Relaxed point defects in TaZn2AgNa2O6 (C2/m)

Each is one defect in a periodic cell, named by the atoms that it adds and removes. Nearby atoms may have rearranged, and its site needn't be the most stable one. Unless it was free, the lattice is the bulk crystal's, which may come from another functional.

Ta in place of one Zn atom (Ag8Na16O48Ta9Zn15, charge +3), loosely relaxed in r2SCAN:
96
Lattice="-10.8109 0 0.0538 1.8344 9.2361 -5.5163 1.8344 -9.2361 -5.5163" pbc="T T T"
O 1.963 0.075 -10.045
O -0.919 -1.48 -9.895
O -3.403 -0.026 -9.897
O -0.936 1.488 -9.9
O -6.381 -1.43 -9.8
O -6.487 1.611 -9.848
Na 0.081 -3.01 -8.308
Na -2.654 -1.614 -8.253
Na 2.714 -1.583 -8.26
Na 0.052 3 -8.258
Na -5.351 -3.002 -8.227
Ag -5.309 0.017 -8.247
Ag 0.007 -0.009 -8.242
Na -2.645 1.582 -8.246
Na 2.728 1.581 -8.21
Na -5.341 3.01 -8.157
Ag -2.673 4.576 -8.232
Ag 2.674 4.679 -8.187
O -1.63 -3.152 -6.682
O -1.607 -6.144 -6.576
O 0.872 -4.735 -6.599
O -4.411 -1.521 -6.571
O 1.002 -1.479 -6.624
O -7.308 -0.006 -6.576
O -1.908 -0.007 -6.593
O -4.387 1.459 -6.608
O 1.01 1.473 -6.627
O -1.691 3.135 -6.624
O -7.099 3.155 -6.574
O -4.612 4.622 -6.571
O 0.8 4.611 -6.628
O -1.687 6.095 -6.63
O -7.253 -6.086 -6.525
O -4.612 -4.63 -6.541
O -7.138 -3.2 -6.529
O -7.117 6.138 -6.523
Ta -0.947 -4.559 -5.559
Zn -6.166 -7.748 -5.508
Zn -0.977 -7.746 -5.478
Zn -3.571 -6.19 -5.492
Ta 1.831 -6.156 -5.524
Zn -3.572 -3.047 -5.495
Zn 1.832 -3.005 -5.518
Zn -6.286 -1.476 -5.49
Zn -0.858 -1.475 -5.496
Ta -3.571 0.009 -5.491
Ta 1.832 0.022 -5.52
Zn -6.277 1.527 -5.473
Zn -0.869 1.526 -5.51
Zn -3.572 3.088 -5.492
Zn 1.833 3.086 -5.518
Ta -0.879 4.609 -5.532
Zn -3.572 6.123 -5.491
Zn 1.833 6.085 -5.52
Zn -6.222 7.69 -5.481
Zn -0.92 7.69 -5.501
Ta 1.833 9.113 -5.519
Ta -3.57 9.193 -5.491
Ta -6.191 -4.555 -5.426
Ta -6.265 4.607 -5.447
O 0.112 -6.084 -4.456
O -0.006 -3.2 -4.451
O -0.028 6.136 -4.456
O -5.539 -6.146 -4.408
O -8.012 -4.734 -4.385
O -2.531 -4.629 -4.438
O -8.147 -1.48 -4.359
O -2.734 -1.522 -4.414
O -5.238 -0.006 -4.391
O 0.162 -0.007 -4.408
O -8.157 1.473 -4.356
O -2.76 1.458 -4.374
O -5.455 3.134 -4.359
O -0.048 3.152 -4.409
O -7.945 4.612 -4.355
O -2.533 4.623 -4.412
O -5.456 6.095 -4.35
O -5.518 -3.155 -4.297
Na -1.796 -3.002 -2.755
Na 0.935 1.579 -2.826
Na -1.806 3.009 -2.825
Ag -9.818 4.675 -2.793
Na -7.226 -3.006 -2.67
Na -9.86 -1.579 -2.718
Na -4.49 -1.615 -2.731
Ag -7.148 -0.009 -2.742
Ag -1.832 0.015 -2.736
Na -4.499 1.584 -2.734
Na -7.195 3.001 -2.724
Ag -4.47 4.574 -2.749
O -0.766 -1.432 -1.177
O -6.224 -1.48 -1.086
O -3.743 -0.026 -1.087
O -6.211 1.487 -1.083
O -0.664 1.61 -1.135
O -9.109 0.074 -0.938

Na in place of one Zn atom (Ag16Na33O96Ta16Zn31, charge -1), loosely relaxed in r2SCAN:
192
Lattice="-10.8109 -9.2361 0.0538 10.8109 -9.2361 -0.0538 -9.0743 0 11.0595" pbc="T T T"
Ta 0 -18.462 0.001
Na 0 -15.376 0.001
Ta 2.695 -13.866 -0.01
Zn 0 -12.341 0
Zn 5.405 -12.329 -0.018
Zn 2.714 -10.779 -0.007
Ta -5.411 -9.238 0.031
Ta 0 -9.248 0
Zn -2.707 -7.717 0.019
Zn 8.116 -7.713 -0.037
Zn 0 -6.157 0
Zn -5.412 -6.137 0.028
Ta -2.704 -4.626 0.03
Zn 0 -3.105 0
Zn -8.134 -10.769 0.054
O -4.431 -13.83 1.09
O 1.119 -13.757 1.132
O -7.307 -12.383 1.143
O -1.905 -12.369 1.135
O 3.573 -12.351 1.082
O 0.806 -10.716 1.114
O 6.225 -10.715 1.077
O 9.13 -9.251 1.054
O -7.08 -9.235 1.123
O -1.678 -9.244 1.092
O 3.728 -9.24 1.066
O -4.602 -7.752 1.138
O 0.807 -7.764 1.112
O 6.202 -7.759 1.086
O -1.89 -6.118 1.13
O 3.507 -6.106 1.092
O -4.362 -4.638 1.131
O 1.028 -4.64 1.074
O -1.909 -3.161 1.148
O 0.808 -1.544 1.091
O -2.005 -15.316 1.157
O -4.603 -10.698 1.154
O -9.965 -7.881 1.209
O -7.294 -6.107 1.162
Na -0.923 -16.88 2.748
Ag -0.869 -13.883 2.708
Na 1.823 -12.235 2.744
Na 4.501 -10.838 2.723
Ag 1.793 -9.234 2.739
Ag 7.197 -9.232 2.709
Na 4.485 -7.634 2.723
Na 1.79 -6.225 2.74
Na -0.908 -1.61 2.749
Na -3.65 -15.445 2.767
Ag -6.317 -13.858 2.773
Na -9.028 -12.272 2.79
Na -3.621 -12.263 2.76
Na -0.919 -10.852 2.753
Na -6.325 -10.848 2.779
Ag -9.012 -9.285 2.812
Ag -3.615 -9.241 2.768
Na -6.326 -7.633 2.78
Na -0.918 -7.642 2.751
Na -9.019 -6.235 2.788
Na -3.619 -6.229 2.772
Ag -6.324 -4.612 2.775
Ag -0.907 -4.626 2.757
Na -3.621 -3.016 2.771
O -2.643 -16.996 4.408
O -5.347 -15.338 4.424
O -2.862 -13.857 4.436
O -5.343 -12.376 4.419
O 0.06 -12.381 4.385
O -8.047 -10.726 4.439
O -2.641 -10.722 4.41
O 2.769 -10.721 4.375
O -0.157 -9.243 4.422
O 5.251 -9.239 4.395
O -8.042 -7.754 4.445
O -2.644 -7.762 4.402
O 2.766 -7.757 4.381
O -10.75 -6.103 4.438
O -5.344 -6.103 4.421
O 0.065 -6.104 4.397
O -2.86 -4.623 4.438
O -5.342 -3.14 4.422
O -2.641 -1.486 4.409
O -8.266 -13.861 4.468
O -10.747 -12.377 4.455
O -10.971 -9.241 4.487
O -5.565 -9.24 4.452
O -8.263 -4.624 4.466
Zn -4.537 -16.949 5.53
Zn -1.837 -15.383 5.509
Ta -4.537 -13.855 5.53
Ta 0.866 -13.857 5.494
Zn -7.24 -12.338 5.548
Zn -1.835 -12.338 5.511
Zn -4.537 -10.765 5.53
Zn 0.87 -10.769 5.496
Ta -7.24 -9.239 5.545
Ta -1.834 -9.239 5.515
Ta 3.575 -9.24 5.489
Zn -4.537 -7.715 5.53
Zn 0.869 -7.715 5.505
Zn -7.239 -6.148 5.545
Zn -1.835 -6.147 5.515
Ta -4.537 -4.624 5.53
Zn -7.238 -3.097 5.54
Zn -1.836 -3.097 5.52
Zn -4.537 -1.528 5.53
Zn -7.237 -15.383 5.551
Ta -9.94 -13.857 5.566
Zn -9.945 -10.769 5.564
Ta -12.649 -9.24 5.571
Zn -9.943 -7.715 5.555
O -3.727 -15.338 6.636
O -6.213 -13.857 6.624
O -0.808 -13.861 6.592
O -3.731 -12.377 6.641
O 1.673 -12.378 6.605
O -6.434 -10.723 6.65
O -1.028 -10.726 6.621
O -8.917 -9.244 6.637
O -3.509 -9.24 6.608
O 1.896 -9.242 6.573
O -1.032 -7.754 6.615
O -3.731 -6.103 6.639
O 1.676 -6.104 6.621
O -6.215 -4.623 6.621
O -0.811 -4.624 6.594
O -3.732 -3.141 6.638
O -6.431 -16.997 6.653
O -9.135 -12.381 6.675
O -11.844 -10.721 6.684
O -14.325 -9.239 6.665
O -11.84 -7.758 6.679
O -6.431 -7.762 6.658
O -9.14 -6.104 6.663
O -6.434 -1.486 6.651
Ag -0.061 -9.285 8.248
Na -8.152 -16.881 8.312
Na -5.425 -15.445 8.293
Ag -2.757 -13.858 8.287
Na -5.453 -12.263 8.3
Na -0.047 -12.272 8.269
Na -10.897 -12.235 8.316
Na -8.155 -10.853 8.306
Na -13.575 -10.839 8.336
Na -2.75 -10.848 8.281
Ag -10.867 -9.234 8.321
Ag -5.459 -9.241 8.292
Na -13.559 -7.634 8.336
Na -8.156 -7.642 8.308
Na -2.749 -7.633 8.279
Na -10.864 -6.225 8.319
Na -5.456 -6.229 8.288
Na -0.055 -6.235 8.272
Ag -8.167 -4.625 8.303
Ag -2.75 -4.612 8.285
Na -5.454 -3.017 8.289
Na -8.166 -1.61 8.311
Ag -8.204 -13.884 8.351
Ag -16.271 -9.232 8.351
O -7.07 -15.316 9.903
O -10.194 -13.757 9.929
O -7.17 -12.369 9.926
O -1.767 -12.383 9.917
O -9.88 -10.715 9.946
O -4.471 -10.698 9.905
O -1.995 -9.234 9.936
O 0.889 -7.881 9.851
O -9.881 -7.764 9.947
O -4.473 -7.751 9.922
O -7.184 -6.117 9.929
O -1.78 -6.106 9.898
O -4.713 -4.638 9.928
O -7.165 -3.16 9.912
O -4.644 -13.829 9.97
O -12.647 -12.351 9.979
O -15.3 -10.714 9.983
O -18.205 -9.25 10.005
O -12.803 -9.24 9.993
O -7.397 -9.244 9.967
O -15.277 -7.758 9.974
O -12.582 -6.106 9.967
O -10.103 -4.64 9.986
O -9.882 -1.544 9.968
Zn -0.94 -10.769 11.006
Ta -3.664 -9.238 11.029
Zn -6.368 -7.717 11.04
Zn -3.662 -6.137 11.031
Ta -6.37 -4.625 11.03
Ta -11.77 -13.866 11.071
Zn -14.48 -12.329 11.077
Zn -11.788 -10.779 11.067
Zn -17.189 -7.714 11.095

One Ag vacancy (Ag15Na32O96Ta16Zn32, charge -1), loosely relaxed in r2SCAN:
191
Lattice="-10.8109 -9.2361 0.0538 10.8109 -9.2361 -0.0538 -9.0743 0 11.0595" pbc="T T T"
Ta -0.006 -18.459 0.002
Zn -0.007 -15.361 0.043
Zn -0.006 -12.347 0.041
Zn -8.108 -10.761 0.039
Zn 8.109 -10.758 -0.037
Ta -5.402 -9.24 0.031
Ta -0.006 -9.248 0.002
Ta 5.409 -9.232 -0.023
Zn -2.702 -7.713 0.017
Zn 2.703 -7.711 -0.014
Zn 0.004 -6.148 0.003
Ta -2.704 -4.618 0.02
Ta 2.708 -4.618 -0.012
Zn 0.004 -3.088 0.003
Ta -2.65 -13.854 0.094
O 9.132 -9.223 1.036
O 0.811 -16.983 1.109
O -1.891 -15.34 1.127
O -4.374 -13.854 1.12
O 1.044 -13.854 1.055
O -7.297 -12.373 1.146
O -1.891 -12.369 1.127
O 3.516 -12.377 1.09
O -4.6 -10.714 1.139
O 0.81 -10.726 1.109
O 6.214 -10.719 1.083
O -7.081 -9.236 1.121
O -1.678 -9.248 1.09
O 3.73 -9.236 1.067
O -4.597 -7.753 1.137
O 0.807 -7.763 1.112
O 6.211 -7.759 1.085
O -7.294 -6.096 1.144
O -1.894 -6.103 1.128
O 3.513 -6.099 1.092
O -4.374 -4.618 1.115
O 1.028 -4.618 1.083
O -1.894 -3.133 1.129
O 0.807 -1.474 1.111
Na 1.732 -12.291 2.722
Na 4.478 -10.849 2.728
Ag 7.203 -9.219 2.712
Na 4.498 -7.626 2.73
Na 1.789 -6.224 2.744
Na -0.919 -16.739 2.755
Na -3.564 -15.419 2.792
Ag -6.306 -13.854 2.777
Na -3.565 -12.287 2.79
Na -9.021 -12.248 2.798
Na -0.919 -10.968 2.755
Na -6.313 -10.846 2.784
Ag -3.608 -9.251 2.765
Ag 1.772 -9.251 2.75
Ag -9.039 -9.221 2.805
Na -0.92 -7.654 2.756
Na -6.333 -7.623 2.782
Na -9.077 -6.183 2.775
Na -3.622 -6.226 2.775
Ag -6.337 -4.618 2.79
Ag -0.916 -4.618 2.759
Na -3.622 -3.01 2.775
Na -0.919 -1.581 2.755
O -2.645 -16.981 4.407
O -5.349 -15.332 4.423
O -10.752 -12.369 4.444
O -5.35 -12.375 4.423
O 0.054 -12.369 4.387
O -8.049 -10.719 4.432
O -2.645 -10.725 4.406
O 2.765 -10.713 4.376
O -5.565 -9.236 4.447
O -0.157 -9.247 4.427
O 5.246 -9.235 4.393
O -8.046 -7.757 4.43
O -2.642 -7.761 4.405
O 2.762 -7.752 4.378
O -10.756 -6.102 4.44
O -5.351 -6.099 4.423
O 0.059 -6.102 4.39
O -8.274 -4.618 4.448
O -2.863 -4.617 4.434
O -5.351 -3.136 4.423
O -2.643 -1.473 4.404
O -8.272 -13.854 4.455
O -2.878 -13.853 4.459
O -10.968 -9.224 4.481
Ta 0.814 -13.854 5.421
Zn -4.543 -16.943 5.531
Zn -7.236 -15.376 5.54
Zn -1.829 -15.361 5.477
Ta -4.534 -13.853 5.544
Zn -7.236 -12.331 5.541
Zn -1.828 -12.345 5.473
Zn -4.543 -10.764 5.531
Zn 0.869 -10.788 5.518
Ta -7.245 -9.232 5.537
Ta -1.829 -9.248 5.514
Ta 3.566 -9.239 5.483
Zn -4.538 -7.711 5.527
Zn 0.866 -7.711 5.502
Zn -1.839 -6.147 5.514
Ta -4.545 -4.617 5.527
Ta 0.869 -4.618 5.499
Zn -1.84 -3.087 5.514
Zn -4.539 -1.524 5.527
Zn -9.945 -10.76 5.556
Ta -12.641 -9.223 5.567
Zn -9.942 -7.683 5.571
Zn -7.274 -6.134 5.562
Zn -7.275 -3.102 5.562
O -6.234 -13.854 6.629
O -0.818 -13.854 6.595
O -1.038 -10.722 6.629
O -8.92 -9.236 6.635
O -3.512 -9.234 6.605
O 1.89 -9.236 6.582
O -1.026 -7.758 6.624
O -3.73 -6.098 6.637
O 1.669 -6.096 6.61
O -6.208 -4.618 6.627
O -0.813 -4.618 6.584
O -3.73 -3.137 6.637
O -6.439 -16.995 6.651
O -3.749 -15.341 6.651
O -9.141 -12.375 6.665
O -3.75 -12.366 6.652
O -11.838 -10.714 6.677
O -6.439 -10.712 6.651
O -14.323 -9.237 6.659
O -11.848 -7.75 6.684
O -6.435 -7.758 6.652
O -9.124 -6.089 6.662
O -9.124 -3.146 6.662
O -6.435 -1.478 6.652
Na -0.046 -12.265 8.248
Na -8.155 -16.865 8.303
Na -5.454 -15.459 8.285
Ag -8.164 -13.854 8.31
Ag -2.747 -13.853 8.265
Na -10.872 -12.264 8.328
Na -5.455 -12.249 8.285
Na -13.56 -10.846 8.329
Na -8.155 -10.843 8.303
Na -2.753 -10.845 8.274
Ag -16.265 -9.233 8.34
Ag -10.86 -9.236 8.314
Ag -5.454 -9.238 8.286
Ag -0.049 -9.236 8.261
Na -13.563 -7.627 8.328
Na -8.162 -7.628 8.301
Na -2.749 -7.626 8.276
Na -10.856 -6.206 8.301
Na -5.456 -6.222 8.286
Na -0.062 -6.207 8.274
Ag -8.172 -4.618 8.292
Ag -2.741 -4.618 8.282
Na -5.456 -3.013 8.286
Na -8.162 -1.607 8.301
O -9.873 -16.985 9.947
O -7.158 -15.342 9.922
O -4.674 -13.854 9.943
O -7.159 -12.366 9.922
O -1.768 -12.375 9.913
O -9.873 -10.722 9.946
O -4.47 -10.712 9.922
O -1.99 -9.236 9.938
O -4.476 -7.758 9.922
O -7.181 -6.098 9.937
O -1.789 -6.09 9.913
O -4.703 -4.618 9.946
O -7.181 -3.137 9.937
O -10.094 -13.853 9.98
O -12.6 -12.382 9.968
O -15.287 -10.714 9.975
O -18.209 -9.237 10.023
O -12.801 -9.235 9.992
O -7.398 -9.235 9.97
O -15.281 -7.759 9.976
O -9.884 -7.758 9.953
O -12.579 -6.096 9.966
O -10.098 -4.617 9.993
O -9.885 -1.477 9.953
Ta -6.374 -13.854 11.027
Zn -3.672 -12.331 11.031
Zn -6.366 -10.764 11.042
Zn -0.971 -7.685 11.001
Zn -3.64 -6.134 11.012
Zn -14.451 -12.338 11.065
Zn -11.782 -10.787 11.056
Zn -17.177 -7.708 11.095
Zn -14.483 -6.141 11.085
